Relaxed structures from a DFT study of N2H4 adsorbed on Ir(111) precovered with 7.8 NH per nm²

They can include metastable forms and reference structures, such as a clean host or a free molecule. Learned potentials proposed many of the starting structures, and made any amorphous part.

A slab (H12Ir96N10), relaxed in rev-vdW-DF2 with the first 64 atoms held:
118
Lattice="10.9144 0 0 -5.4572 9.4522 0 0 0 30" pbc="T T F"
Ir 1.364 0.788 6
Ir 4.093 0.788 6
Ir 6.822 0.788 6
Ir 9.55 0.788 6
Ir 0 3.151 6
Ir 2.729 3.151 6
Ir 5.457 3.151 6
Ir 8.186 3.151 6
Ir -1.364 5.514 6
Ir 1.364 5.514 6
Ir 4.093 5.514 6
Ir 6.822 5.514 6
Ir -2.729 7.877 6
Ir 0 7.877 6
Ir 2.729 7.877 6
Ir 5.457 7.877 6
Ir 0 0 8.228
Ir 2.729 0 8.228
Ir 5.457 0 8.228
Ir 8.186 0 8.228
Ir -1.364 2.363 8.228
Ir 1.364 2.363 8.228
Ir 4.093 2.363 8.228
Ir 6.822 2.363 8.228
Ir -2.729 4.726 8.228
Ir 0 4.726 8.228
Ir 2.729 4.726 8.228
Ir 5.457 4.726 8.228
Ir -4.093 7.089 8.228
Ir -1.364 7.089 8.228
Ir 1.364 7.089 8.228
Ir 4.093 7.089 8.228
Ir 0 1.575 10.456
Ir 2.729 1.575 10.456
Ir 5.457 1.575 10.456
Ir 8.186 1.575 10.456
Ir -1.364 3.938 10.456
Ir 1.364 3.938 10.456
Ir 4.093 3.938 10.456
Ir 6.822 3.938 10.456
Ir -2.729 6.301 10.456
Ir 0 6.301 10.456
Ir 2.729 6.301 10.456
Ir 5.457 6.301 10.456
Ir -4.093 8.665 10.456
Ir -1.364 8.665 10.456
Ir 1.364 8.665 10.456
Ir 4.093 8.665 10.456
Ir 1.364 0.788 12.684
Ir 4.093 0.788 12.684
Ir 6.822 0.788 12.684
Ir 9.55 0.788 12.684
Ir 0 3.151 12.684
Ir 2.729 3.151 12.684
Ir 5.457 3.151 12.684
Ir 8.186 3.151 12.684
Ir -1.364 5.514 12.684
Ir 1.364 5.514 12.684
Ir 4.093 5.514 12.684
Ir 6.822 5.514 12.684
Ir -2.729 7.877 12.684
Ir 0 7.877 12.684
Ir 2.729 7.877 12.684
Ir 5.457 7.877 12.684
Ir 2.726 0.002 14.874
Ir 8.188 0.012 14.902
Ir -1.358 2.362 14.916
Ir 1.379 2.364 14.917
Ir 4.089 2.36 14.945
Ir 6.81 2.365 14.913
Ir -0.002 4.717 14.91
Ir 2.736 4.721 14.925
Ir 5.472 4.718 14.861
Ir 8.177 4.733 14.906
Ir -4.089 7.093 14.94
Ir -1.365 7.11 14.888
Ir 1.356 7.087 14.902
Ir 4.108 7.082 14.88
Ir 0.002 9.436 14.918
Ir 5.451 9.432 14.91
Ir -0.018 1.559 17.086
Ir 1.398 3.953 17.132
Ir 4.101 3.968 17.106
Ir 0.035 6.304 17.112
Ir 2.729 6.272 17.104
Ir 5.454 6.278 17.112
Ir 4.098 8.623 17.134
Ir 5.445 1.603 17.185
Ir 8.268 1.556 17.2
Ir -1.288 3.901 17.204
Ir 6.789 3.96 17.205
Ir -2.735 6.28 17.192
Ir 1.343 8.554 17.24
Ir 2.71 1.632 17.261
Ir -4.194 8.637 17.267
Ir -1.344 8.657 17.265
N 6.855 0.758 18.366
N 8.209 3.147 18.42
N -1.276 5.514 18.413
N -2.779 7.837 18.439
N 2.8 7.777 18.445
N 1.258 0.842 18.455
N 4.109 0.845 18.459
N 5.394 4.774 18.47
N 1.292 3.982 19.287
H 6.858 0.782 19.393
H 8.219 3.135 19.447
H -1.402 5.522 19.433
H 1.264 0.775 19.48
H 4.139 0.834 19.486
H 0.688 4.781 19.517
H 5.441 4.788 19.495
H -2.777 7.815 19.466
H 2.795 7.811 19.469
H 0.798 3.131 19.58
H 3.144 3.441 19.655
H 2.886 5.011 19.79
N 2.494 4.108 20.106

A slab (H12Ir96N10), relaxed in rev-vdW-DF2 with the first 64 atoms held:
118
Lattice="10.9144 0 0 -5.4572 9.4522 0 0 0 30" pbc="T T F"
Ir 1.364 0.788 6
Ir 4.093 0.788 6
Ir 6.822 0.788 6
Ir 9.55 0.788 6
Ir 0 3.151 6
Ir 2.729 3.151 6
Ir 5.457 3.151 6
Ir 8.186 3.151 6
Ir -1.364 5.514 6
Ir 1.364 5.514 6
Ir 4.093 5.514 6
Ir 6.822 5.514 6
Ir -2.729 7.877 6
Ir 0 7.877 6
Ir 2.729 7.877 6
Ir 5.457 7.877 6
Ir 0 0 8.228
Ir 2.729 0 8.228
Ir 5.457 0 8.228
Ir 8.186 0 8.228
Ir -1.364 2.363 8.228
Ir 1.364 2.363 8.228
Ir 4.093 2.363 8.228
Ir 6.822 2.363 8.228
Ir -2.729 4.726 8.228
Ir 0 4.726 8.228
Ir 2.729 4.726 8.228
Ir 5.457 4.726 8.228
Ir -4.093 7.089 8.228
Ir -1.364 7.089 8.228
Ir 1.364 7.089 8.228
Ir 4.093 7.089 8.228
Ir 0 1.575 10.456
Ir 2.729 1.575 10.456
Ir 5.457 1.575 10.456
Ir 8.186 1.575 10.456
Ir -1.364 3.938 10.456
Ir 1.364 3.938 10.456
Ir 4.093 3.938 10.456
Ir 6.822 3.938 10.456
Ir -2.729 6.301 10.456
Ir 0 6.301 10.456
Ir 2.729 6.301 10.456
Ir 5.457 6.301 10.456
Ir -4.093 8.665 10.456
Ir -1.364 8.665 10.456
Ir 1.364 8.665 10.456
Ir 4.093 8.665 10.456
Ir 1.364 0.788 12.684
Ir 4.093 0.788 12.684
Ir 6.822 0.788 12.684
Ir 9.55 0.788 12.684
Ir 0 3.151 12.684
Ir 2.729 3.151 12.684
Ir 5.457 3.151 12.684
Ir 8.186 3.151 12.684
Ir -1.364 5.514 12.684
Ir 1.364 5.514 12.684
Ir 4.093 5.514 12.684
Ir 6.822 5.514 12.684
Ir -2.729 7.877 12.684
Ir 0 7.877 12.684
Ir 2.729 7.877 12.684
Ir 5.457 7.877 12.684
Ir 5.452 0.007 14.899
Ir 10.909 0.006 14.899
Ir 1.369 2.382 14.912
Ir 4.091 2.35 14.91
Ir 6.824 2.384 14.912
Ir 9.548 2.35 14.908
Ir -0.005 4.737 14.893
Ir 2.727 4.72 14.943
Ir 5.452 4.737 14.895
Ir 8.182 4.721 14.942
Ir -4.086 7.076 14.923
Ir -1.361 7.075 14.891
Ir 1.373 7.075 14.918
Ir 4.097 7.075 14.891
Ir -2.717 9.45 14.878
Ir 2.741 9.448 14.876
Ir -1.369 3.868 17.108
Ir 4.086 3.869 17.11
Ir -4.074 8.7 17.066
Ir -1.361 8.651 17.098
Ir 1.384 8.7 17.059
Ir 4.096 8.655 17.102
Ir 2.735 1.556 17.156
Ir 8.185 1.554 17.152
Ir -2.673 6.308 17.198
Ir 0.001 6.33 17.22
Ir 2.782 6.31 17.196
Ir 5.456 6.331 17.225
Ir -0.058 1.504 17.28
Ir 5.393 1.496 17.288
Ir 1.409 3.917 17.283
Ir 6.865 3.915 17.287
N 1.42 0.714 18.445
N 6.871 0.702 18.443
N -0.051 3.142 18.444
N 5.396 3.136 18.45
N 1.405 5.558 18.45
N 6.863 5.558 18.453
N -1.355 7.175 18.472
N 4.097 7.175 18.474
H 6.939 0.646 19.467
H 1.425 0.715 19.469
H -0.149 3.126 19.471
H 5.373 3.131 19.475
H 1.414 5.589 19.476
H 6.877 5.6 19.478
H 4.067 7.15 19.5
H -1.365 7.158 19.498
H 9.232 0.635 19.697
H 8.641 2.664 19.709
N 9.005 2.394 20.64
N 8.958 0.918 20.654
H 9.748 0.632 21.243
H 8.276 2.692 21.299

A slab (H12Ir96N10), relaxed in rev-vdW-DF2 with the first 64 atoms held:
118
Lattice="10.9144 0 0 -5.4572 9.4522 0 0 0 30" pbc="T T F"
Ir 1.364 0.788 6
Ir 4.093 0.788 6
Ir 6.822 0.788 6
Ir 9.55 0.788 6
Ir 0 3.151 6
Ir 2.729 3.151 6
Ir 5.457 3.151 6
Ir 8.186 3.151 6
Ir -1.364 5.514 6
Ir 1.364 5.514 6
Ir 4.093 5.514 6
Ir 6.822 5.514 6
Ir -2.729 7.877 6
Ir 0 7.877 6
Ir 2.729 7.877 6
Ir 5.457 7.877 6
Ir 0 0 8.228
Ir 2.729 0 8.228
Ir 5.457 0 8.228
Ir 8.186 0 8.228
Ir -1.364 2.363 8.228
Ir 1.364 2.363 8.228
Ir 4.093 2.363 8.228
Ir 6.822 2.363 8.228
Ir -2.729 4.726 8.228
Ir 0 4.726 8.228
Ir 2.729 4.726 8.228
Ir 5.457 4.726 8.228
Ir -4.093 7.089 8.228
Ir -1.364 7.089 8.228
Ir 1.364 7.089 8.228
Ir 4.093 7.089 8.228
Ir 0 1.575 10.456
Ir 2.729 1.575 10.456
Ir 5.457 1.575 10.456
Ir 8.186 1.575 10.456
Ir -1.364 3.938 10.456
Ir 1.364 3.938 10.456
Ir 4.093 3.938 10.456
Ir 6.822 3.938 10.456
Ir -2.729 6.301 10.456
Ir 0 6.301 10.456
Ir 2.729 6.301 10.456
Ir 5.457 6.301 10.456
Ir -4.093 8.665 10.456
Ir -1.364 8.665 10.456
Ir 1.364 8.665 10.456
Ir 4.093 8.665 10.456
Ir 1.364 0.788 12.684
Ir 4.093 0.788 12.684
Ir 6.822 0.788 12.684
Ir 9.55 0.788 12.684
Ir 0 3.151 12.684
Ir 2.729 3.151 12.684
Ir 5.457 3.151 12.684
Ir 8.186 3.151 12.684
Ir -1.364 5.514 12.684
Ir 1.364 5.514 12.684
Ir 4.093 5.514 12.684
Ir 6.822 5.514 12.684
Ir -2.729 7.877 12.684
Ir 0 7.877 12.684
Ir 2.729 7.877 12.684
Ir 5.457 7.877 12.684
Ir 0.015 0.011 14.898
Ir 2.745 0.008 14.914
Ir 5.463 0.014 14.922
Ir 8.18 0.003 14.89
Ir -1.371 2.374 14.923
Ir 1.353 2.354 14.888
Ir 4.105 2.373 14.915
Ir 6.836 2.363 14.853
Ir -2.721 4.725 14.941
Ir 0.012 4.729 14.912
Ir 2.724 4.729 14.915
Ir 5.456 4.725 14.936
Ir -4.086 7.076 14.885
Ir -1.361 7.077 14.911
Ir 1.359 7.071 14.885
Ir 4.096 7.083 14.919
Ir 2.733 1.533 17.115
Ir 5.482 1.566 17.139
Ir 6.831 3.873 17.102
Ir -4.056 8.693 17.1
Ir -1.35 8.735 17.118
Ir 1.359 8.657 17.085
Ir 4.092 8.685 17.06
Ir 1.394 3.935 17.228
Ir 4.138 3.915 17.224
Ir -1.393 3.951 17.21
Ir -2.765 6.321 17.208
Ir 0.054 6.336 17.236
Ir 2.721 6.34 17.209
Ir 5.507 6.34 17.189
Ir 0.023 1.498 17.256
Ir 8.16 1.56 17.252
N -0.008 3.131 18.419
N 2.782 3.055 18.432
N 4.141 5.544 18.421
N -1.378 5.556 18.442
N 9.529 0.665 18.462
N 6.763 2.384 18.486
N -4.088 7.209 18.469
N 1.399 7.195 18.501
N -1.269 8.643 19.267
H -0.016 3.134 19.446
H 4.142 5.558 19.447
H 9.535 0.659 19.487
H 6.78 2.402 19.511
H 2.755 3.117 19.457
H -1.389 5.48 19.467
H 1.471 7.113 19.525
H 6.776 7.154 19.494
H -0.267 8.616 19.498
H -1.679 7.751 19.569
H 2.656 0.361 19.66
H 4.083 1.084 19.759
N 3.59 0.237 20.089

A slab (H12Ir96N10), relaxed in rev-vdW-DF2 with the first 64 atoms held:
118
Lattice="10.9144 0 0 -5.4572 9.4522 0 0 0 30" pbc="T T F"
Ir 1.364 0.788 6
Ir 4.093 0.788 6
Ir 6.822 0.788 6
Ir 9.55 0.788 6
Ir 0 3.151 6
Ir 2.729 3.151 6
Ir 5.457 3.151 6
Ir 8.186 3.151 6
Ir -1.364 5.514 6
Ir 1.364 5.514 6
Ir 4.093 5.514 6
Ir 6.822 5.514 6
Ir -2.729 7.877 6
Ir 0 7.877 6
Ir 2.729 7.877 6
Ir 5.457 7.877 6
Ir 0 0 8.228
Ir 2.729 0 8.228
Ir 5.457 0 8.228
Ir 8.186 0 8.228
Ir -1.364 2.363 8.228
Ir 1.364 2.363 8.228
Ir 4.093 2.363 8.228
Ir 6.822 2.363 8.228
Ir -2.729 4.726 8.228
Ir 0 4.726 8.228
Ir 2.729 4.726 8.228
Ir 5.457 4.726 8.228
Ir -4.093 7.089 8.228
Ir -1.364 7.089 8.228
Ir 1.364 7.089 8.228
Ir 4.093 7.089 8.228
Ir 0 1.575 10.456
Ir 2.729 1.575 10.456
Ir 5.457 1.575 10.456
Ir 8.186 1.575 10.456
Ir -1.364 3.938 10.456
Ir 1.364 3.938 10.456
Ir 4.093 3.938 10.456
Ir 6.822 3.938 10.456
Ir -2.729 6.301 10.456
Ir 0 6.301 10.456
Ir 2.729 6.301 10.456
Ir 5.457 6.301 10.456
Ir -4.093 8.665 10.456
Ir -1.364 8.665 10.456
Ir 1.364 8.665 10.456
Ir 4.093 8.665 10.456
Ir 1.364 0.788 12.684
Ir 4.093 0.788 12.684
Ir 6.822 0.788 12.684
Ir 9.55 0.788 12.684
Ir 0 3.151 12.684
Ir 2.729 3.151 12.684
Ir 5.457 3.151 12.684
Ir 8.186 3.151 12.684
Ir -1.364 5.514 12.684
Ir 1.364 5.514 12.684
Ir 4.093 5.514 12.684
Ir 6.822 5.514 12.684
Ir -2.729 7.877 12.684
Ir 0 7.877 12.684
Ir 2.729 7.877 12.684
Ir 5.457 7.877 12.684
Ir -0.005 0.007 14.9
Ir 5.451 0.009 14.902
Ir 1.369 2.382 14.911
Ir 4.094 2.351 14.905
Ir 6.826 2.383 14.913
Ir 9.547 2.351 14.908
Ir -0.006 4.737 14.892
Ir 2.728 4.72 14.943
Ir 5.453 4.737 14.894
Ir 8.184 4.721 14.942
Ir -4.085 7.076 14.92
Ir -1.361 7.076 14.892
Ir 1.371 7.076 14.922
Ir 4.096 7.075 14.892
Ir -2.718 9.449 14.877
Ir 2.739 9.449 14.877
Ir -1.375 3.868 17.111
Ir 4.082 3.87 17.109
Ir -4.074 8.7 17.069
Ir -1.362 8.652 17.102
Ir 1.384 8.698 17.063
Ir 4.095 8.653 17.097
Ir 2.728 1.554 17.152
Ir 8.19 1.555 17.153
Ir -2.675 6.31 17.195
Ir -0.001 6.328 17.223
Ir 2.782 6.308 17.203
Ir 5.456 6.332 17.222
Ir -0.063 1.498 17.282
Ir 5.391 1.496 17.289
Ir 1.399 3.916 17.269
Ir 6.862 3.917 17.272
N 1.413 0.712 18.438
N 6.878 0.709 18.445
N -0.06 3.137 18.446
N 5.403 3.14 18.446
N 6.863 5.554 18.448
N 1.401 5.548 18.451
N -1.359 7.172 18.473
N 4.1 7.179 18.473
H 6.893 0.69 19.468
H 1.488 0.777 19.47
H -0.038 3.143 19.472
H 5.418 3.147 19.472
H 1.405 5.553 19.478
H 6.883 5.59 19.474
H -1.379 7.144 19.499
H 4.088 7.17 19.499
H 2.456 3.054 19.64
N 2.467 3.014 20.674
H 3.367 1.17 20.886
N 2.454 1.618 21.035
H 3.349 3.459 20.961
H 2.216 1.549 22.025

A slab (H12Ir96N10), relaxed in rev-vdW-DF2 with the first 64 atoms held:
118
Lattice="10.9144 0 0 -5.4572 9.4522 0 0 0 30" pbc="T T F"
Ir 1.364 0.788 6
Ir 4.093 0.788 6
Ir 6.822 0.788 6
Ir 9.55 0.788 6
Ir 0 3.151 6
Ir 2.729 3.151 6
Ir 5.457 3.151 6
Ir 8.186 3.151 6
Ir -1.364 5.514 6
Ir 1.364 5.514 6
Ir 4.093 5.514 6
Ir 6.822 5.514 6
Ir -2.729 7.877 6
Ir 0 7.877 6
Ir 2.729 7.877 6
Ir 5.457 7.877 6
Ir 0 0 8.228
Ir 2.729 0 8.228
Ir 5.457 0 8.228
Ir 8.186 0 8.228
Ir -1.364 2.363 8.228
Ir 1.364 2.363 8.228
Ir 4.093 2.363 8.228
Ir 6.822 2.363 8.228
Ir -2.729 4.726 8.228
Ir 0 4.726 8.228
Ir 2.729 4.726 8.228
Ir 5.457 4.726 8.228
Ir -4.093 7.089 8.228
Ir -1.364 7.089 8.228
Ir 1.364 7.089 8.228
Ir 4.093 7.089 8.228
Ir 0 1.575 10.456
Ir 2.729 1.575 10.456
Ir 5.457 1.575 10.456
Ir 8.186 1.575 10.456
Ir -1.364 3.938 10.456
Ir 1.364 3.938 10.456
Ir 4.093 3.938 10.456
Ir 6.822 3.938 10.456
Ir -2.729 6.301 10.456
Ir 0 6.301 10.456
Ir 2.729 6.301 10.456
Ir 5.457 6.301 10.456
Ir -4.093 8.665 10.456
Ir -1.364 8.665 10.456
Ir 1.364 8.665 10.456
Ir 4.093 8.665 10.456
Ir 1.364 0.788 12.684
Ir 4.093 0.788 12.684
Ir 6.822 0.788 12.684
Ir 9.55 0.788 12.684
Ir 0 3.151 12.684
Ir 2.729 3.151 12.684
Ir 5.457 3.151 12.684
Ir 8.186 3.151 12.684
Ir -1.364 5.514 12.684
Ir 1.364 5.514 12.684
Ir 4.093 5.514 12.684
Ir 6.822 5.514 12.684
Ir -2.729 7.877 12.684
Ir 0 7.877 12.684
Ir 2.729 7.877 12.684
Ir 5.457 7.877 12.684
Ir 8.188 0.006 14.876
Ir -1.352 2.369 14.921
Ir 1.382 2.371 14.902
Ir 4.08 2.369 14.92
Ir 6.824 2.361 14.92
Ir -0.017 4.725 14.932
Ir 2.729 4.727 14.915
Ir 5.47 4.723 14.862
Ir 8.174 4.735 14.909
Ir -4.087 7.091 14.947
Ir -1.358 7.105 14.905
Ir 1.353 7.079 14.865
Ir 4.1 7.087 14.907
Ir 0.017 9.43 14.939
Ir 5.459 9.43 14.899
Ir -2.728 9.451 14.872
Ir 0.029 1.576 17.072
Ir 5.45 1.58 17.084
Ir 1.388 3.932 17.129
Ir 4.101 3.974 17.105
Ir 2.747 6.284 17.108
Ir 5.437 6.303 17.131
Ir 4.123 8.637 17.11
Ir 8.193 1.54 17.16
Ir -1.328 3.861 17.219
Ir 6.777 3.947 17.211
Ir -2.753 6.303 17.195
Ir 0.049 6.34 17.172
Ir 2.758 1.655 17.297
Ir -4.159 8.657 17.259
Ir -1.334 8.702 17.279
Ir 1.382 8.671 17.252
N 8.156 3.096 18.431
N -1.318 5.49 18.387
N -2.759 7.859 18.448
N 2.839 9.444 18.435
N 1.285 0.852 18.465
N 4.207 0.882 18.486
N 5.393 4.774 18.462
N 1.432 7.03 18.457
N 1.289 3.952 19.278
H -1.389 5.539 19.413
H 8.273 0.028 19.461
H 1.279 0.753 19.488
H 4.216 0.86 19.512
H 8.156 3.057 19.457
H 0.62 4.683 19.548
H 5.445 4.784 19.488
H 1.397 7.112 19.481
H -2.778 7.843 19.475
H 0.867 3.057 19.551
H 3.137 3.447 19.706
H 2.882 5.022 19.712
N 2.484 4.148 20.098

A slab (H8Ir96N8), relaxed in rev-vdW-DF2 with the first 64 atoms held:
112
Lattice="10.9144 0 0 -5.4572 9.4522 0 0 0 30" pbc="T T F"
Ir 1.364 0.788 6
Ir 4.093 0.788 6
Ir 6.822 0.788 6
Ir 9.55 0.788 6
Ir 0 3.151 6
Ir 2.729 3.151 6
Ir 5.457 3.151 6
Ir 8.186 3.151 6
Ir -1.364 5.514 6
Ir 1.364 5.514 6
Ir 4.093 5.514 6
Ir 6.822 5.514 6
Ir -2.729 7.877 6
Ir 0 7.877 6
Ir 2.729 7.877 6
Ir 5.457 7.877 6
Ir 0 0 8.228
Ir 2.729 0 8.228
Ir 5.457 0 8.228
Ir 8.186 0 8.228
Ir -1.364 2.363 8.228
Ir 1.364 2.363 8.228
Ir 4.093 2.363 8.228
Ir 6.822 2.363 8.228
Ir -2.729 4.726 8.228
Ir 0 4.726 8.228
Ir 2.729 4.726 8.228
Ir 5.457 4.726 8.228
Ir -4.093 7.089 8.228
Ir -1.364 7.089 8.228
Ir 1.364 7.089 8.228
Ir 4.093 7.089 8.228
Ir 0 1.575 10.456
Ir 2.729 1.575 10.456
Ir 5.457 1.575 10.456
Ir 8.186 1.575 10.456
Ir -1.364 3.938 10.456
Ir 1.364 3.938 10.456
Ir 4.093 3.938 10.456
Ir 6.822 3.938 10.456
Ir -2.729 6.301 10.456
Ir 0 6.301 10.456
Ir 2.729 6.301 10.456
Ir 5.457 6.301 10.456
Ir -4.093 8.665 10.456
Ir -1.364 8.665 10.456
Ir 1.364 8.665 10.456
Ir 4.093 8.665 10.456
Ir 1.364 0.788 12.684
Ir 4.093 0.788 12.684
Ir 6.822 0.788 12.684
Ir 9.55 0.788 12.684
Ir 0 3.151 12.684
Ir 2.729 3.151 12.684
Ir 5.457 3.151 12.684
Ir 8.186 3.151 12.684
Ir -1.364 5.514 12.684
Ir 1.364 5.514 12.684
Ir 4.093 5.514 12.684
Ir 6.822 5.514 12.684
Ir -2.729 7.877 12.684
Ir 0 7.877 12.684
Ir 2.729 7.877 12.684
Ir 5.457 7.877 12.684
Ir 2.726 0 14.881
Ir 8.186 0.012 14.905
Ir -1.363 2.36 14.908
Ir 1.374 2.358 14.899
Ir 4.092 2.36 14.938
Ir 6.81 2.366 14.915
Ir -0.007 4.716 14.9
Ir 2.744 4.728 14.894
Ir 5.472 4.718 14.87
Ir 8.176 4.733 14.914
Ir -4.088 7.091 14.945
Ir -1.365 7.109 14.894
Ir 1.361 7.092 14.897
Ir 4.11 7.086 14.886
Ir 0.001 9.437 14.919
Ir 5.451 9.432 14.914
Ir -0.006 1.567 17.082
Ir 1.413 3.962 17.066
Ir 4.072 3.968 17.121
Ir 0.038 6.282 17.111
Ir 2.712 6.255 17.108
Ir 5.451 6.275 17.113
Ir 4.092 8.622 17.137
Ir 5.439 1.604 17.181
Ir 8.276 1.563 17.198
Ir -1.261 3.899 17.216
Ir 6.784 3.958 17.213
Ir -2.731 6.274 17.212
Ir 1.334 8.548 17.238
Ir 2.695 1.654 17.269
Ir -4.199 8.637 17.28
Ir -1.351 8.659 17.272
N 6.855 0.759 18.356
N 8.219 3.152 18.418
N -1.261 5.51 18.412
N -2.781 7.837 18.448
N 2.791 7.763 18.433
N 1.252 0.851 18.451
N 4.098 0.855 18.455
N 5.37 4.766 18.459
H 6.857 0.784 19.382
H 8.242 3.137 19.444
H -1.259 5.497 19.436
H 1.227 0.876 19.475
H 4.123 0.87 19.481
H 5.347 4.772 19.484
H 2.783 7.74 19.457
H -2.777 7.817 19.474
